Relaxed structures from a DFT study of the fcc Rh(111) / B20 CoSi(001) junction

They can include metastable forms and reference structures, such as a clean host or a free molecule. Learned potentials proposed many of the starting structures, and made any amorphous part.

The stack (Co50Rh75Si50), relaxed in r2SCAN under constraints:
175
Lattice="9.7447 0 0 0.1863 9.7411 0 0 0 34" pbc="T T F"
Rh 8.202 0.398 6.5
Rh 1.068 1.047 6.5
Rh 3.679 1.697 6.5
Rh 6.29 2.346 6.5
Rh 8.901 2.996 6.5
Rh 1.767 3.645 6.5
Rh 4.378 4.295 6.5
Rh 6.989 4.944 6.5
Rh 9.6 5.593 6.5
Rh 2.467 6.243 6.5
Rh 5.078 6.892 6.5
Rh 7.689 7.542 6.5
Rh 0.555 8.191 6.5
Rh 3.166 8.84 6.5
Rh 5.777 9.49 6.5
Rh 4.09 0.189 8.687
Rh 6.701 0.838 8.687
Rh 9.312 1.487 8.687
Rh 2.178 2.137 8.687
Rh 4.789 2.786 8.687
Rh 7.4 3.436 8.687
Rh 0.267 4.085 8.687
Rh 2.878 4.734 8.687
Rh 5.489 5.384 8.687
Rh 8.1 6.033 8.687
Rh 0.966 6.683 8.687
Rh 3.577 7.332 8.687
Rh 6.188 7.981 8.687
Rh 8.799 8.631 8.687
Rh 1.665 9.28 8.687
Rh 2.588 0.627 10.844
Rh 5.186 1.267 10.847
Rh 7.805 1.916 10.838
Rh 0.67 2.578 10.841
Rh 3.289 3.227 10.839
Rh 5.9 3.883 10.839
Rh 8.518 4.529 10.839
Rh 1.387 5.175 10.841
Rh 3.991 5.839 10.846
Rh 6.609 6.474 10.845
Rh 9.909 9.704 10.839
Rh 9.214 7.125 10.861
Rh 2.086 7.771 10.858
Rh 4.697 8.422 10.868
Rh 7.298 9.066 10.857
Rh 8.245 0.395 13.036
Rh 1.085 1.04 13
Rh 3.686 1.701 13.05
Rh 6.288 2.377 12.994
Rh 8.888 2.996 13.006
Rh 1.796 3.678 13.01
Rh 4.384 4.338 13.023
Rh 7.022 4.965 13.024
Rh 9.653 5.629 13.016
Rh 5.148 6.917 13.043
Rh 2.488 6.247 13.066
Rh 7.714 7.562 13.081
Rh 0.588 8.209 13.073
Rh 3.219 8.866 13.06
Rh 5.797 9.508 13.095
Rh 6.768 0.914 15.109
Rh 2.115 2.167 15.085
Rh 0.238 4.113 15.126
Rh 3.634 7.312 15.137
Rh 4.775 2.836 15.16
Rh 7.402 3.433 15.239
Rh 5.523 5.376 15.211
Rh 9.35 1.545 15.31
Rh 8.167 6.03 15.26
Rh 8.868 8.616 15.28
Rh 1.736 9.347 15.275
Rh 1.017 6.692 15.373
Rh 4.148 0.239 15.578
Rh 2.905 4.752 15.663
Rh 6.238 8.021 15.657
Si 8.696 0.303 17.19
Si 1.129 4.195 17.232
Co 8.489 4.359 17.217
Si 6.861 6.162 17.184
Si 3.005 8.211 17.167
Co 6.364 0.408 17.344
Si 4.965 2.155 17.303
Co 2.699 2.468 17.294
Co 4.548 6.379 17.258
Co 0.681 8.34 17.297
Si 9.437 6.37 17.593
Si 1.525 0.581 17.767
Si 7.418 2.449 17.759
Co 0.048 2.283 18.047
Co 5.962 4.205 18.047
Si 3.607 4.477 17.971
Si 5.498 8.305 17.966
Co 2.055 6.209 18.061
Co 7.946 8.066 18.087
Co 3.876 0.308 18.192
Co 0.242 4.685 19.304
Co 7.942 0.777 19.355
Co 4.123 2.726 19.393
Si 1.811 2.88 19.395
Si 7.704 4.843 19.365
Co 6.12 6.599 19.372
Si 3.799 6.81 19.405
Co 2.227 8.592 19.363
Si 9.68 8.752 19.403
Si 5.655 0.935 19.47
Si 8.97 2.666 20.172
Si 5.14 4.609 20.204
Si 1.228 6.562 20.171
Si 7.138 8.496 20.201
Si 3.059 0.706 20.251
Co 0.702 0.93 20.285
Co 6.608 2.871 20.287
Co 2.738 4.825 20.261
Co 8.607 6.75 20.287
Co 4.748 8.696 20.311
Co 8.434 4.42 21.545
Si 8.688 0.351 21.601
Co 6.407 0.519 21.58
Si 4.835 2.296 21.619
Co 2.537 2.487 21.568
Si 0.966 4.248 21.586
Si 6.856 6.186 21.609
Co 4.563 6.365 21.553
Si 2.977 8.136 21.607
Co 0.697 8.319 21.551
Si 1.5 0.594 22.425
Si 7.4 2.543 22.422
Si 3.53 4.49 22.417
Si 9.417 6.433 22.416
Si 5.556 8.38 22.433
Co 3.869 0.371 22.48
Co 9.758 2.328 22.469
Co 5.901 4.268 22.476
Co 2.033 6.215 22.465
Co 7.924 8.165 22.475
Co 7.945 0.771 23.76
Si 5.655 0.953 23.807
Co 4.085 2.719 23.76
Si 1.795 2.901 23.807
Co 0.224 4.667 23.76
Si 7.679 4.849 23.807
Co 6.108 6.615 23.76
Si 3.818 6.798 23.807
Co 2.248 8.564 23.76
Si 9.702 8.746 23.807
Si 3.091 0.711 24.628
Si 8.975 2.659 24.628
Si 5.115 4.607 24.628
Si 1.254 6.555 24.628
Si 7.138 8.504 24.628
Co 0.725 0.931 24.679
Co 6.609 2.88 24.679
Co 2.748 4.828 24.679
Co 8.632 6.776 24.679
Co 4.772 8.724 24.679
Si 8.691 0.347 26.008
Co 6.401 0.529 25.961
Si 4.831 2.295 26.008
Co 2.541 2.477 25.961
Si 0.97 4.243 26.008
Co 8.425 4.426 25.961
Si 6.854 6.192 26.008
Co 4.564 6.374 25.961
Si 2.993 8.14 26.008
Co 0.703 8.322 25.961
Si 1.511 0.589 26.829
Si 7.395 2.537 26.829
Si 3.534 4.486 26.829
Si 9.418 6.434 26.829
Si 5.558 8.382 26.829
Co 3.877 0.369 26.88
Co 9.761 2.317 26.88
Co 5.901 4.265 26.88
Co 2.04 6.213 26.88
Co 7.924 8.162 26.88

The stack (Co49Rh75Si49), relaxed in r2SCAN under constraints:
173
Lattice="9.7447 0 0 0.1863 9.7411 0 0 0 34" pbc="T T F"
Rh 8.202 0.398 6.5
Rh 1.068 1.047 6.5
Rh 3.679 1.697 6.5
Rh 6.29 2.346 6.5
Rh 8.901 2.996 6.5
Rh 1.767 3.645 6.5
Rh 4.378 4.295 6.5
Rh 6.989 4.944 6.5
Rh 9.6 5.593 6.5
Rh 2.467 6.243 6.5
Rh 5.078 6.892 6.5
Rh 7.689 7.542 6.5
Rh 0.555 8.191 6.5
Rh 3.166 8.84 6.5
Rh 5.777 9.49 6.5
Rh 4.09 0.189 8.687
Rh 6.701 0.838 8.687
Rh 9.312 1.487 8.687
Rh 2.178 2.137 8.687
Rh 4.789 2.786 8.687
Rh 7.4 3.436 8.687
Rh 0.267 4.085 8.687
Rh 2.878 4.734 8.687
Rh 5.489 5.384 8.687
Rh 8.1 6.033 8.687
Rh 0.966 6.683 8.687
Rh 3.577 7.332 8.687
Rh 6.188 7.981 8.687
Rh 8.799 8.631 8.687
Rh 1.665 9.28 8.687
Rh 7.802 1.917 10.846
Rh 0.682 2.575 10.84
Rh 8.507 4.531 10.827
Rh 1.386 5.166 10.822
Rh 3.993 5.817 10.849
Rh 6.605 6.479 10.838
Rh 9.214 7.133 10.837
Rh 2.079 7.774 10.848
Rh 4.687 8.424 10.849
Rh 2.592 0.633 10.87
Rh 5.187 1.27 10.86
Rh 3.298 3.219 10.852
Rh 5.897 3.876 10.85
Rh 7.299 9.078 10.854
Rh 9.909 9.722 10.862
Rh 1.089 1.081 13.044
Rh 6.287 2.361 13.03
Rh 8.881 3.004 12.97
Rh 1.817 3.647 13.022
Rh 6.996 4.972 13.028
Rh 9.646 5.635 12.964
Rh 2.487 6.25 13.016
Rh 5.122 6.905 13.002
Rh 7.722 7.572 13.034
Rh 3.2 8.875 13.045
Rh 8.218 0.416 13.088
Rh 3.702 1.726 13.121
Rh 4.39 4.311 13.066
Rh 0.571 8.217 13.055
Rh 5.799 9.516 13.064
Rh 0.236 4.125 15.038
Rh 3.626 7.281 15.117
Rh 7.42 3.466 15.185
Rh 8.189 6.031 15.226
Rh 1.025 6.681 15.249
Rh 6.261 7.984 15.219
Rh 1.66 9.34 15.202
Rh 9.322 1.554 15.277
Rh 4.862 2.857 15.347
Rh 4.152 0.184 15.4
Rh 6.742 0.91 15.376
Rh 2.111 2.186 15.447
Rh 2.876 4.774 15.377
Rh 5.514 5.432 15.42
Rh 8.846 8.615 15.394
Si 1.323 4.081 17.045
Si 3.028 8.438 16.989
Si 3.739 1.862 17.071
Co 8.624 4.285 17.126
Si 9.333 0.251 17.207
Si 6.998 6.153 17.167
Si 6.495 9.252 17.193
Si 7.549 2.182 17.301
Si 4.178 4.666 17.336
Co 4.907 7.204 17.279
Co 0.889 8.129 17.274
Si 9.621 6.228 17.497
Co 1.896 0.68 17.813
Co 2.445 6.079 17.802
Co 0.12 2.318 17.906
Co 6.242 4.029 17.871
Co 8.207 8.008 18.005
Co 4.5 9.712 18.091
Co 8.118 0.682 19.128
Co 4.304 2.582 19.119
Co 0.493 4.569 19.12
Si 2.01 2.66 19.186
Si 5.886 0.855 19.296
Si 7.912 4.712 19.252
Co 6.366 6.474 19.276
Si 4.064 6.659 19.289
Co 2.495 8.373 19.251
Si 0.189 8.632 19.327
Si 3.273 0.542 20.016
Si 9.171 2.534 20.035
Si 5.34 4.446 19.981
Si 1.517 6.401 19.981
Co 6.82 2.726 20.14
Co 2.975 4.628 20.071
Si 7.347 8.365 20.053
Co 0.917 0.803 20.167
Co 8.865 6.614 20.151
Co 4.988 8.535 20.231
Co 6.652 0.387 21.413
Si 5.061 2.149 21.445
Co 2.788 2.323 21.373
Si 1.212 4.097 21.41
Co 8.675 4.278 21.401
Co 4.811 6.193 21.406
Co 0.939 8.15 21.416
Si 8.92 0.203 21.452
Si 7.098 6.032 21.461
Si 3.218 7.967 21.464
Si 3.767 4.323 22.244
Co 4.111 0.237 22.32
Si 1.75 0.444 22.272
Co 0.261 2.185 22.308
Si 7.638 2.398 22.272
Co 6.134 4.115 22.318
Co 2.282 6.045 22.312
Si 9.665 6.28 22.269
Co 8.165 8.022 22.32
Si 5.804 8.237 22.297
Co 8.187 0.616 23.605
Co 4.326 2.564 23.605
Co 0.465 4.512 23.605
Co 6.35 6.461 23.605
Co 2.489 8.409 23.605
Si 5.897 0.798 23.651
Si 2.036 2.746 23.651
Si 7.92 4.694 23.651
Si 4.06 6.643 23.651
Si 0.199 8.591 23.651
Si 3.333 0.556 24.472
Co 0.966 0.776 24.523
Si 9.217 2.504 24.472
Co 6.85 2.725 24.523
Si 5.356 4.452 24.472
Co 2.989 4.673 24.523
Si 1.495 6.4 24.472
Co 8.874 6.621 24.523
Si 7.38 8.349 24.472
Co 5.013 8.569 24.523
Co 6.643 0.374 25.805
Co 2.782 2.322 25.805
Co 8.666 4.271 25.805
Co 4.805 6.219 25.805
Co 0.945 8.167 25.805
Si 8.932 0.192 25.852
Si 5.072 2.14 25.852
Si 1.211 4.089 25.852
Si 7.095 6.037 25.852
Si 3.235 7.985 25.852
Co 4.119 0.214 26.724
Si 1.752 0.434 26.673
Co 0.258 2.162 26.724
Si 7.636 2.383 26.673
Co 6.142 4.11 26.724
Si 3.775 4.331 26.673
Co 2.281 6.058 26.724
Si 9.66 6.279 26.673
Co 8.165 8.007 26.724
Si 5.799 8.227 26.673

The stack (Co50Rh74Si50), relaxed in r2SCAN under constraints:
174
Lattice="9.7447 0 0 0.1863 9.7411 0 0 0 34" pbc="T T F"
Rh 8.202 0.398 6.5
Rh 1.068 1.047 6.5
Rh 3.679 1.697 6.5
Rh 6.29 2.346 6.5
Rh 8.901 2.996 6.5
Rh 1.767 3.645 6.5
Rh 4.378 4.295 6.5
Rh 6.989 4.944 6.5
Rh 9.6 5.593 6.5
Rh 2.467 6.243 6.5
Rh 5.078 6.892 6.5
Rh 7.689 7.542 6.5
Rh 0.555 8.191 6.5
Rh 3.166 8.84 6.5
Rh 5.777 9.49 6.5
Rh 4.09 0.189 8.687
Rh 6.701 0.838 8.687
Rh 9.312 1.487 8.687
Rh 2.178 2.137 8.687
Rh 4.789 2.786 8.687
Rh 7.4 3.436 8.687
Rh 0.267 4.085 8.687
Rh 2.878 4.734 8.687
Rh 5.489 5.384 8.687
Rh 8.1 6.033 8.687
Rh 0.966 6.683 8.687
Rh 3.577 7.332 8.687
Rh 6.188 7.981 8.687
Rh 8.799 8.631 8.687
Rh 1.665 9.28 8.687
Rh 2.591 0.619 10.831
Rh 7.8 1.919 10.847
Rh 0.671 2.579 10.832
Rh 3.299 3.225 10.834
Rh 5.908 3.873 10.844
Rh 8.509 4.539 10.836
Rh 1.387 5.173 10.835
Rh 3.992 5.836 10.85
Rh 9.896 9.706 10.837
Rh 5.198 1.274 10.852
Rh 6.607 6.481 10.851
Rh 9.216 7.128 10.864
Rh 2.081 7.77 10.852
Rh 4.702 8.42 10.856
Rh 7.297 9.076 10.855
Rh 1.058 1.062 12.975
Rh 3.682 1.679 13.008
Rh 8.867 3.017 12.993
Rh 1.792 3.661 12.998
Rh 4.411 4.345 12.994
Rh 7.003 4.955 13.041
Rh 9.665 5.615 13.015
Rh 3.229 8.845 13.024
Rh 8.197 0.416 13.079
Rh 6.313 2.352 13.065
Rh 2.485 6.257 13.058
Rh 5.132 6.924 13.06
Rh 7.727 7.606 13.068
Rh 0.575 8.207 13.083
Rh 5.823 9.524 13.079
Rh 9.284 1.544 15.143
Rh 4.704 2.842 15.075
Rh 0.241 4.073 15.144
Rh 8.145 6.006 15.107
Rh 1.776 9.365 15.116
Rh 2.139 2.125 15.151
Rh 3.628 7.315 15.178
Rh 2.909 4.735 15.308
Rh 5.519 5.371 15.288
Rh 4.211 0.276 15.365
Rh 6.266 8.082 15.357
Rh 8.911 8.64 15.43
Rh 7.347 3.4 15.517
Rh 1.018 6.683 15.546
Co 6.879 0.927 16.951
Si 1.446 4.698 17.127
Si 7.291 6.68 17.124
Si 3.456 8.621 17.108
Si 9.184 0.652 17.191
Si 5.459 2.703 17.178
Co 3.093 2.9 17.172
Co 8.854 4.856 17.198
Co 4.989 6.866 17.227
Co 1.103 8.698 17.275
Si 1.961 0.99 17.686
Si 4.019 4.908 17.652
Si 5.997 8.841 17.728
Si 7.897 2.91 17.788
Si 9.807 6.815 17.821
Co 0.505 2.716 17.929
Co 4.346 0.814 18.018
Co 6.372 4.698 17.986
Co 2.504 6.614 18.005
Co 8.358 8.541 18.074
Co 4.556 3.193 19.245
Co 8.381 1.224 19.262
Si 6.123 1.375 19.277
Si 2.253 3.344 19.287
Co 0.682 5.118 19.275
Si 8.11 5.309 19.325
Co 6.538 7.094 19.291
Si 4.24 7.275 19.322
Co 2.682 9.047 19.275
Si 0.384 9.197 19.372
Si 3.522 1.177 20.114
Si 9.426 3.114 20.086
Si 5.546 5.07 20.1
Si 1.692 7.014 20.108
Co 1.159 1.387 20.194
Co 7.043 3.316 20.16
Co 3.172 5.265 20.185
Co 9.054 7.208 20.217
Si 7.556 8.951 20.153
Co 5.199 9.18 20.199
Si 9.134 0.811 21.516
Co 6.846 0.995 21.469
Si 5.275 2.754 21.499
Co 2.989 2.938 21.463
Si 1.415 4.698 21.511
Co 8.871 4.871 21.461
Si 7.288 6.643 21.52
Co 5.002 6.829 21.463
Si 3.432 8.604 21.511
Co 1.148 8.775 21.481
Si 1.954 1.054 22.33
Si 7.836 2.997 22.321
Si 3.976 4.944 22.324
Si 9.862 6.89 22.338
Si 5.995 8.846 22.334
Co 4.319 0.837 22.379
Co 0.457 2.779 22.378
Co 6.341 4.72 22.374
Co 2.483 6.676 22.379
Co 8.363 8.624 22.385
Co 8.391 1.229 23.666
Si 6.101 1.411 23.712
Co 4.53 3.177 23.666
Si 2.24 3.359 23.712
Co 0.669 5.125 23.666
Si 8.124 5.308 23.712
Co 6.554 7.074 23.666
Si 4.264 7.256 23.712
Co 2.693 9.022 23.666
Si 0.403 9.204 23.712
Si 3.537 1.169 24.533
Si 9.421 3.117 24.533
Si 5.56 5.065 24.533
Si 1.699 7.014 24.533
Si 7.583 8.962 24.533
Co 1.17 1.389 24.585
Co 7.054 3.338 24.585
Co 3.193 5.286 24.585
Co 9.078 7.234 24.585
Co 5.217 9.182 24.585
Si 9.136 0.805 25.913
Co 6.846 0.987 25.867
Si 5.276 2.753 25.913
Co 2.986 2.936 25.867
Si 1.415 4.702 25.913
Co 8.87 4.884 25.867
Si 7.299 6.65 25.913
Co 5.009 6.832 25.867
Si 3.439 8.598 25.913
Co 1.149 8.78 25.867
Si 1.956 1.047 26.734
Si 7.84 2.996 26.734
Si 3.979 4.944 26.734
Si 9.863 6.892 26.734
Si 6.003 8.84 26.734
Co 4.322 0.827 26.786
Co 0.462 2.775 26.786
Co 6.346 4.723 26.786
Co 2.485 6.671 26.786
Co 8.369 8.62 26.786

The stack (Co50Rh75Si50), relaxed in r2SCAN under constraints:
175
Lattice="9.7447 0 0 0.1863 9.7411 0 0 0 34" pbc="T T F"
Rh 8.202 0.398 6.5
Rh 1.068 1.047 6.5
Rh 3.679 1.697 6.5
Rh 6.29 2.346 6.5
Rh 8.901 2.996 6.5
Rh 1.767 3.645 6.5
Rh 4.378 4.295 6.5
Rh 6.989 4.944 6.5
Rh 9.6 5.593 6.5
Rh 2.467 6.243 6.5
Rh 5.078 6.892 6.5
Rh 7.689 7.542 6.5
Rh 0.555 8.191 6.5
Rh 3.166 8.84 6.5
Rh 5.777 9.49 6.5
Rh 4.09 0.189 8.687
Rh 6.701 0.838 8.687
Rh 9.312 1.487 8.687
Rh 2.178 2.137 8.687
Rh 4.789 2.786 8.687
Rh 7.4 3.436 8.687
Rh 0.267 4.085 8.687
Rh 2.878 4.734 8.687
Rh 5.489 5.384 8.687
Rh 8.1 6.033 8.687
Rh 0.966 6.683 8.687
Rh 3.577 7.332 8.687
Rh 6.188 7.981 8.687
Rh 8.799 8.631 8.687
Rh 1.665 9.28 8.687
Rh 2.59 0.632 10.838
Rh 5.207 1.273 10.839
Rh 7.821 1.928 10.843
Rh 0.674 2.581 10.837
Rh 3.299 3.227 10.826
Rh 5.901 3.888 10.846
Rh 1.375 5.187 10.844
Rh 3.978 5.842 10.848
Rh 6.598 6.469 10.849
Rh 9.91 9.715 10.834
Rh 8.515 4.533 10.855
Rh 9.197 7.125 10.851
Rh 2.074 7.771 10.851
Rh 4.692 8.421 10.857
Rh 7.295 9.068 10.857
Rh 8.241 0.419 13.026
Rh 1.088 1.068 13.016
Rh 3.702 1.707 13.013
Rh 6.325 2.372 12.986
Rh 8.935 3.009 13.035
Rh 1.824 3.671 12.962
Rh 4.386 4.344 13.012
Rh 5.132 6.922 13.042
Rh 0.546 8.201 13.013
Rh 3.196 8.876 13.028
Rh 7.014 4.974 13.063
Rh 9.615 5.632 13.065
Rh 2.458 6.262 13.081
Rh 7.697 7.544 13.075
Rh 5.771 9.499 13.074
Rh 6.727 0.859 15.127
Rh 4.742 2.881 15.139
Rh 0.387 4.139 15.1
Rh 3.586 7.341 15.139
Rh 2.191 2.18 15.182
Rh 5.473 5.433 15.213
Rh 8.797 8.619 15.193
Rh 1.674 9.261 15.186
Rh 7.464 3.484 15.282
Rh 9.343 1.531 15.435
Rh 4.1 0.199 15.476
Rh 0.958 6.745 15.471
Rh 2.865 4.791 15.587
Rh 8.166 6.017 15.623
Rh 6.181 8.028 15.633
Si 6.116 2.446 16.872
Si 9.029 4.012 17.04
Si 8.06 0.269 17.09
Si 1.526 0.847 17.097
Si 3.682 2.12 17.084
Si 6.459 6.144 17.229
Si 2.611 8.106 17.169
Co 4.158 6.282 17.264
Co 0.345 8.588 17.334
Co 5.856 0.314 17.361
Co 1.461 3.271 17.351
Si 9.185 6.48 17.739
Si 5.093 8.195 17.927
Si 3.163 4.484 18.033
Co 5.439 4.257 18.092
Co 1.682 6.196 18.065
Co 7.556 8.019 18.107
Co 3.466 0.184 18.195
Co 9.512 1.551 18.176
Co 7.617 2.963 18.261
Co 9.555 4.557 19.216
Co 3.541 2.628 19.333
Co 7.511 0.652 19.421
Si 5.226 0.943 19.427
Co 5.696 6.536 19.403
Si 3.388 6.731 19.447
Co 1.843 8.498 19.413
Si 9.297 8.727 19.424
Si 1.261 2.728 19.524
Si 7.213 4.743 19.47
Si 4.66 4.502 20.234
Si 0.803 6.458 20.179
Si 6.727 8.404 20.223
Si 2.631 0.611 20.262
Si 8.543 2.531 20.252
Co 2.286 4.726 20.301
Co 8.209 6.638 20.271
Co 4.322 8.616 20.344
Co 6.145 2.796 20.382
Co 0.269 0.806 20.458
Co 5.958 0.415 21.576
Si 4.384 2.194 21.634
Co 2.115 2.383 21.626
Si 0.53 4.145 21.624
Co 8.01 4.33 21.61
Si 6.434 6.095 21.638
Co 4.138 6.271 21.588
Si 2.552 8.037 21.642
Co 0.274 8.198 21.583
Si 8.231 0.228 21.66
Si 8.989 6.329 22.446
Co 3.454 0.274 22.516
Si 1.089 0.489 22.511
Co 9.325 2.236 22.528
Si 6.961 2.439 22.473
Co 5.462 4.177 22.514
Si 3.1 4.392 22.459
Co 1.603 6.113 22.501
Co 7.492 8.049 22.51
Si 5.13 8.278 22.466
Co 7.516 0.664 23.803
Si 5.226 0.846 23.849
Co 3.656 2.612 23.803
Si 1.366 2.794 23.849
Co 9.54 4.56 23.803
Si 7.25 4.743 23.849
Co 5.679 6.509 23.803
Si 3.389 6.691 23.849
Co 1.819 8.457 23.803
Si 9.273 8.639 23.849
Si 2.662 0.604 24.67
Co 0.296 0.825 24.721
Si 8.546 2.552 24.67
Co 6.18 2.773 24.721
Si 4.686 4.5 24.67
Co 2.319 4.721 24.721
Si 0.825 6.449 24.67
Co 8.203 6.669 24.721
Si 6.709 8.397 24.67
Co 4.343 8.617 24.721
Co 5.972 0.422 26.004
Co 2.111 2.371 26.004
Co 7.996 4.319 26.004
Co 4.135 6.267 26.004
Co 0.274 8.215 26.004
Si 8.262 0.24 26.05
Si 4.401 2.188 26.05
Si 0.541 4.137 26.05
Si 6.425 6.085 26.05
Si 2.564 8.033 26.05
Co 3.448 0.262 26.922
Si 1.081 0.482 26.871
Co 9.332 2.21 26.922
Si 6.966 2.431 26.871
Co 5.472 4.158 26.922
Si 3.105 4.379 26.871
Co 1.611 6.107 26.922
Si 8.989 6.327 26.871
Co 7.495 8.055 26.922
Si 5.128 8.275 26.871

The stack (Co50Rh75Si50, net moment 10.8 μB), relaxed in r2SCAN under constraints:
175
Lattice="9.7447 0 0 0.1863 9.7411 0 0 0 34" pbc="T T F"
Rh 8.202 0.398 6.5
Rh 1.068 1.047 6.5
Rh 3.679 1.697 6.5
Rh 6.29 2.346 6.5
Rh 8.901 2.996 6.5
Rh 1.767 3.645 6.5
Rh 4.378 4.295 6.5
Rh 6.989 4.944 6.5
Rh 9.6 5.593 6.5
Rh 2.467 6.243 6.5
Rh 5.078 6.892 6.5
Rh 7.689 7.542 6.5
Rh 0.555 8.191 6.5
Rh 3.166 8.84 6.5
Rh 5.777 9.49 6.5
Rh 4.09 0.189 8.687
Rh 6.701 0.838 8.687
Rh 9.312 1.487 8.687
Rh 2.178 2.137 8.687
Rh 4.789 2.786 8.687
Rh 7.4 3.436 8.687
Rh 0.267 4.085 8.687
Rh 2.878 4.734 8.687
Rh 5.489 5.384 8.687
Rh 8.1 6.033 8.687
Rh 0.966 6.683 8.687
Rh 3.577 7.332 8.687
Rh 6.188 7.981 8.687
Rh 8.799 8.631 8.687
Rh 1.665 9.28 8.687
Rh 2.585 0.627 10.847
Rh 5.184 1.268 10.849
Rh 7.803 1.917 10.84
Rh 0.666 2.579 10.843
Rh 3.287 3.226 10.839
Rh 5.897 3.884 10.839
Rh 8.515 4.529 10.84
Rh 1.385 5.175 10.841
Rh 3.988 5.839 10.847
Rh 6.607 6.474 10.845
Rh 9.905 9.707 10.842
Rh 9.211 7.127 10.861
Rh 2.083 7.772 10.86
Rh 4.695 8.421 10.871
Rh 7.295 9.068 10.861
Rh 8.243 0.398 13.039
Rh 1.081 1.044 13.004
Rh 6.285 2.377 12.99
Rh 8.887 2.997 13.008
Rh 1.796 3.679 13.007
Rh 4.382 4.339 13.023
Rh 7.019 4.966 13.021
Rh 9.65 5.632 13.013
Rh 5.146 6.919 13.04
Rh 3.684 1.703 13.05
Rh 2.485 6.248 13.063
Rh 7.711 7.564 13.082
Rh 0.583 8.212 13.071
Rh 3.215 8.867 13.058
Rh 5.794 9.508 13.1
Rh 6.765 0.918 15.113
Rh 2.116 2.172 15.088
Rh 0.241 4.117 15.118
Rh 3.637 7.311 15.133
Rh 4.772 2.837 15.16
Rh 7.397 3.437 15.237
Rh 5.523 5.378 15.208
Rh 9.348 1.553 15.337
Rh 8.168 6.028 15.265
Rh 8.866 8.618 15.284
Rh 1.733 9.35 15.277
Rh 1.016 6.699 15.36
Rh 4.141 0.239 15.569
Rh 2.903 4.76 15.687
Rh 6.237 8.019 15.657
Si 8.714 0.282 17.197
Si 1.132 4.169 17.223
Co 8.5 4.348 17.226
Si 6.858 6.154 17.18
Si 3.026 8.212 17.157
Co 6.365 0.39 17.347
Si 4.975 2.144 17.296
Co 2.718 2.467 17.303
Co 4.551 6.371 17.266
Co 0.699 8.328 17.305
Si 9.443 6.366 17.552
Si 1.552 0.575 17.699
Si 7.435 2.424 17.698
Si 3.622 4.47 17.977
Si 5.506 8.291 17.971
Co 0.066 2.268 18.077
Co 5.984 4.179 18.068
Co 2.077 6.207 18.079
Co 7.958 8.052 18.104
Co 3.899 0.298 18.208
Co 0.263 4.696 19.299
Co 7.971 0.785 19.358
Co 4.146 2.741 19.41
Si 1.828 2.882 19.399
Si 7.72 4.841 19.376
Co 6.142 6.599 19.381
Si 3.821 6.806 19.42
Co 2.244 8.608 19.368
Si 9.693 8.752 19.404
Si 5.68 0.941 19.479
Si 8.979 2.67 20.188
Si 5.165 4.614 20.227
Si 1.243 6.561 20.191
Si 7.153 8.5 20.217
Si 3.082 0.707 20.266
Co 0.705 0.923 20.311
Co 6.617 2.87 20.312
Co 2.742 4.819 20.275
Co 8.616 6.75 20.302
Co 4.757 8.697 20.319
Si 8.697 0.355 21.625
Co 6.425 0.522 21.593
Si 4.855 2.302 21.646
Co 2.558 2.491 21.563
Si 0.98 4.255 21.608
Co 8.457 4.423 21.553
Si 6.87 6.19 21.63
Co 4.581 6.368 21.567
Si 3 8.139 21.629
Co 0.725 8.324 21.55
Si 1.523 0.599 22.446
Si 7.419 2.549 22.447
Si 3.549 4.497 22.444
Si 9.432 6.436 22.438
Si 5.575 8.382 22.446
Co 3.884 0.373 22.504
Co 9.781 2.334 22.484
Co 5.921 4.277 22.5
Co 2.046 6.226 22.487
Co 7.943 8.171 22.494
Co 7.957 0.775 23.788
Si 5.667 0.957 23.834
Co 4.096 2.723 23.788
Si 1.806 2.906 23.834
Co 0.235 4.672 23.788
Si 7.69 4.854 23.834
Co 6.12 6.62 23.788
Si 3.83 6.802 23.834
Co 2.259 8.568 23.788
Si 9.714 8.75 23.834
Si 3.103 0.715 24.655
Co 0.736 0.936 24.706
Si 8.987 2.663 24.655
Co 6.62 2.884 24.706
Si 5.126 4.612 24.655
Co 2.759 4.832 24.706
Si 1.265 6.56 24.655
Co 8.644 6.78 24.706
Si 7.149 8.508 24.655
Co 4.783 8.729 24.706
Si 8.702 0.351 26.035
Co 6.412 0.534 25.989
Si 4.842 2.3 26.035
Co 2.552 2.482 25.989
Si 0.981 4.248 26.035
Co 8.436 4.43 25.989
Si 6.865 6.196 26.035
Co 4.575 6.378 25.989
Si 3.005 8.144 26.035
Co 0.715 8.326 25.989
Co 3.888 0.373 26.907
Si 1.522 0.594 26.856
Co 9.773 2.321 26.907
Si 7.406 2.542 26.856
Co 5.912 4.269 26.907
Si 3.545 4.49 26.856
Co 2.051 6.218 26.907
Si 9.429 6.438 26.856
Co 7.935 8.166 26.907
Si 5.569 8.387 26.856
